Relaxed surfaces of Ge (P43212)

Miller indices refer to the conventional cell with roughly a = 5.9 Å, c = 7.0 Å. A slab's termination, or an adsorbate's site, needn't be the most stable one. Unless it was free, the lattice is the bulk crystal's, which may come from another functional.

A (101) slab (Ge36), relaxed in r2SCAN:
36
Lattice="5.9481 0 0 0 9.2548 0 0 0 27.1169" pbc="T T F"
Ge 0.665 6.687 6.665
Ge 5.153 1.555 7.419
Ge 4.995 8.254 7.869
Ge 2.559 7.801 7.967
Ge 0.517 5.136 8.706
Ge 0.96 2.653 8.924
Ge 3.466 2.454 9.064
Ge 4.169 4.775 9.673
Ge 1.945 8.623 10.194
Ge 2.131 6.106 10.323
Ge 5.432 8.506 10.288
Ge 3.734 0.904 11.008
Ge 0.801 2.838 11.47
Ge 5.18 6.968 12.235
Ge 2.436 4.542 12.291
Ge 4.958 4.473 12.288
Ge 0.468 1.287 13.394
Ge 3.954 1.088 13.51
Ge 0.98 8.115 13.606
Ge 3.442 7.917 13.723
Ge 1.984 4.73 14.829
Ge 5.41 4.661 14.826
Ge 2.206 2.235 14.882
Ge 3.775 6.365 15.647
Ge 0.759 8.299 16.109
Ge 2.458 0.697 16.828
Ge 5.105 3.098 16.794
Ge 4.919 0.581 16.923
Ge 1.195 4.428 17.444
Ge 0.492 6.749 18.053
Ge 3.934 6.55 18.193
Ge 3.491 4.067 18.411
Ge 5.533 1.403 19.15
Ge 2.021 0.95 19.247
Ge 2.179 7.649 19.698
Ge 3.639 2.516 20.452

A (203) slab (Ge72), relaxed in r2SCAN with the first 32 atoms held:
72
Lattice="5.9481 0 0 0 22.7926 0 0 0 24.838" pbc="T T F"
Ge 1.006 10.665 10.36
Ge 4.942 16.343 10.377
Ge 2.217 4.701 10.47
Ge 3.477 10.442 10.487
Ge 0.503 13.085 10.651
Ge 5.192 18.826 10.668
Ge 1.968 7.184 10.761
Ge 3.98 12.862 10.777
Ge 5.445 7.011 10.949
Ge 0.757 1.32 10.995
Ge 2.471 2.791 12.038
Ge 3.731 8.483 11.993
Ge 4.942 2.618 12.227
Ge 1.006 19.733 12.211
Ge 2.217 13.769 12.32
Ge 3.477 19.51 12.337
Ge 5.192 5.101 12.518
Ge 0.503 22.153 12.501
Ge 1.968 16.252 12.611
Ge 3.98 21.93 12.627
Ge 0.757 10.387 12.845
Ge 5.445 16.079 12.8
Ge 3.731 17.551 13.843
Ge 2.471 11.859 13.889
Ge 1.006 6.008 14.061
Ge 4.942 11.686 14.077
Ge 2.217 0.045 14.17
Ge 3.477 5.785 14.187
Ge 0.503 8.428 14.351
Ge 5.192 14.169 14.368
Ge 1.968 2.528 14.461
Ge 3.98 8.205 14.478
Ge 5.229 11.655 6.942
Ge 0.71 6.042 6.952
Ge 5.319 0.501 7.102
Ge 4.289 15.642 7.898
Ge 1.234 12.809 8.126
Ge 5.107 19.021 8.132
Ge 3.712 13.188 8.318
Ge 2.385 18.68 8.286
Ge 2.602 6.85 8.428
Ge 1.017 1.761 8.476
Ge 5.059 7.307 8.5
Ge 3.486 1.48 8.581
Ge 0.552 4.186 8.709
Ge 5.612 21.378 8.709
Ge 5.154 9.845 8.757
Ge 0.747 15.159 8.873
Ge 4.277 3.572 9.641
Ge 1.847 20.644 9.696
Ge 2.427 16.756 9.914
Ge 3.735 22.271 10.058
Ge 0.761 19.392 14.78
Ge 5.401 2.114 14.924
Ge 4.821 21.019 15.142
Ge 1.303 15.298 15.197
Ge 3.721 3.711 15.965
Ge 2.18 9.025 16.081
Ge 3.526 14.684 16.129
Ge 2.638 20.285 16.129
Ge 2.085 11.563 16.338
Ge 0.512 17.39 16.257
Ge 5.576 12.02 16.41
Ge 3.991 17.109 16.362
Ge 0.738 5.682 16.52
Ge 5.359 0.19 16.552
Ge 4.208 6.061 16.712
Ge 2.132 22.642 16.706
Ge 1.315 3.228 16.94
Ge 2.345 18.369 17.736
Ge 2.255 7.215 17.896
Ge 3.684 12.828 17.886

A (102) slab (Ge48), relaxed in r2SCAN with the first 18 atoms held:
48
Lattice="5.9481 0 0 0 13.8489 0 0 0 26.0128" pbc="T T F"
Ge 0.503 3.198 11.226
Ge 2.471 6.66 11.226
Ge 3.98 2.96 11.322
Ge 4.942 6.463 11.39
Ge 3.731 12.306 11.942
Ge 5.192 8.884 12.01
Ge 0.757 0.231 13.04
Ge 2.217 3.653 12.972
Ge 1.968 6.075 13.592
Ge 1.006 9.577 13.661
Ge 5.445 5.877 13.756
Ge 3.477 9.34 13.756
Ge 2.471 1.55 14.272
Ge 0.503 11.937 14.272
Ge 4.942 1.353 14.435
Ge 3.98 11.699 14.367
Ge 3.731 7.197 14.987
Ge 5.192 3.775 15.055
Ge 0.706 10.489 6.659
Ge 5.124 2.149 7.324
Ge 0.777 5.841 7.397
Ge 3.598 5.693 7.494
Ge 0.468 8.353 8.126
Ge 2.575 11.053 8.284
Ge 5.024 11.52 8.317
Ge 1.155 3.204 8.498
Ge 3.634 3.549 8.838
Ge 5.135 0.16 8.906
Ge 4.17 7.63 8.915
Ge 0.758 5.448 9.932
Ge 2.168 8.786 9.886
Ge 1.002 0.769 10.572
Ge 3.485 0.602 10.711
Ge 5.419 10.971 10.705
Ge 1.922 11.173 10.658
Ge 0.743 8.806 16.041
Ge 1.286 4.755 16.055
Ge 2.128 12.309 16.256
Ge 4.488 9.85 16.509
Ge 5.299 12.25 16.632
Ge 1.929 1 16.667
Ge 5.363 0.913 16.829
Ge 3.532 4.08 16.886
Ge 3.965 6.509 17.44
Ge 0.538 6.716 17.397
Ge 2.263 10.025 17.58
Ge 3.578 1.954 18.353
Ge 2.271 7.641 19.022

A (102) slab (Ge48), relaxed in r2SCAN with the first 18 atoms held:
48
Lattice="5.9481 0 0 0 13.8489 0 0 0 26.0128" pbc="T T F"
Ge 0.503 3.198 11.226
Ge 2.471 6.66 11.226
Ge 3.98 2.96 11.322
Ge 4.942 6.463 11.39
Ge 3.731 12.306 11.942
Ge 5.192 8.884 12.01
Ge 0.757 0.231 13.04
Ge 2.217 3.653 12.972
Ge 1.968 6.075 13.592
Ge 1.006 9.577 13.661
Ge 5.445 5.877 13.756
Ge 3.477 9.34 13.756
Ge 2.471 1.55 14.272
Ge 0.503 11.937 14.272
Ge 4.942 1.353 14.435
Ge 3.98 11.699 14.367
Ge 3.731 7.197 14.987
Ge 5.192 3.775 15.055
Ge 0.734 10.539 6.646
Ge 5.115 2.137 7.306
Ge 3.872 5.709 7.533
Ge 0.516 5.813 7.487
Ge 0.496 8.388 8.08
Ge 1.187 3.397 8.198
Ge 2.585 11.098 8.277
Ge 5.039 11.543 8.326
Ge 3.635 3.557 8.821
Ge 5.145 0.18 8.913
Ge 4.158 7.73 8.871
Ge 2.154 8.782 9.901
Ge 0.743 5.398 9.991
Ge 0.994 0.803 10.578
Ge 3.471 0.607 10.706
Ge 5.429 10.979 10.713
Ge 1.931 11.167 10.657
Ge 0.744 8.808 16.035
Ge 1.298 4.747 16.06
Ge 2.125 12.304 16.259
Ge 4.499 9.867 16.488
Ge 1.937 0.998 16.675
Ge 5.346 12.251 16.656
Ge 5.369 0.911 16.83
Ge 3.539 4.086 16.9
Ge 3.976 6.52 17.44
Ge 0.548 6.721 17.386
Ge 2.276 10.017 17.557
Ge 3.59 1.952 18.359
Ge 2.285 7.654 19.016

A (201) slab (Ge48), relaxed in r2SCAN with the first 16 atoms held:
48
Lattice="5.9481 0 0 0 15.3774 0 0 0 25.5251" pbc="T T F"
Ge 4.942 6.766 10.633
Ge 1.006 10.621 10.609
Ge 3.477 10.486 10.827
Ge 2.217 14.285 10.832
Ge 5.192 0.244 12.435
Ge 0.503 4.043 12.441
Ge 1.968 7.763 12.635
Ge 3.98 3.908 12.659
Ge 5.445 7.701 12.884
Ge 0.757 11.574 12.92
Ge 3.731 9.494 13.09
Ge 2.471 13.366 13.126
Ge 1.006 1.782 13.351
Ge 4.942 13.305 13.375
Ge 3.477 1.647 13.569
Ge 2.217 5.446 13.575
Ge 5.092 2.435 6.673
Ge 0.693 13.695 7.143
Ge 0.448 6.193 7.598
Ge 5.006 0.146 7.863
Ge 0.947 3.782 7.852
Ge 3.922 6.233 7.911
Ge 3.438 3.8 8.038
Ge 2.122 8.065 7.984
Ge 2.576 15.144 8.085
Ge 5.248 9.089 9.63
Ge 0.592 12.888 9.576
Ge 1.984 1.235 9.971
Ge 5.476 1.126 10.091
Ge 0.787 5.007 10.148
Ge 2.429 6.864 10.237
Ge 3.762 2.921 10.347
Ge 4.288 12.87 10.703
Ge 5.034 6.728 15.153
Ge 5.728 14.942 15.188
Ge 0.488 10.674 15.259
Ge 1.116 8.245 15.378
Ge 3.92 10.597 15.378
Ge 2.141 14.246 15.432
Ge 0.77 2.6 15.838
Ge 2.412 4.547 15.873
Ge 3.665 0.831 15.986
Ge 4.894 4.356 16.081
Ge 3.493 8.293 16.306
Ge 2.181 11.971 16.632
Ge 1.904 6.284 17.577
Ge 5.396 6.08 17.813
Ge 3.628 7.615 18.792
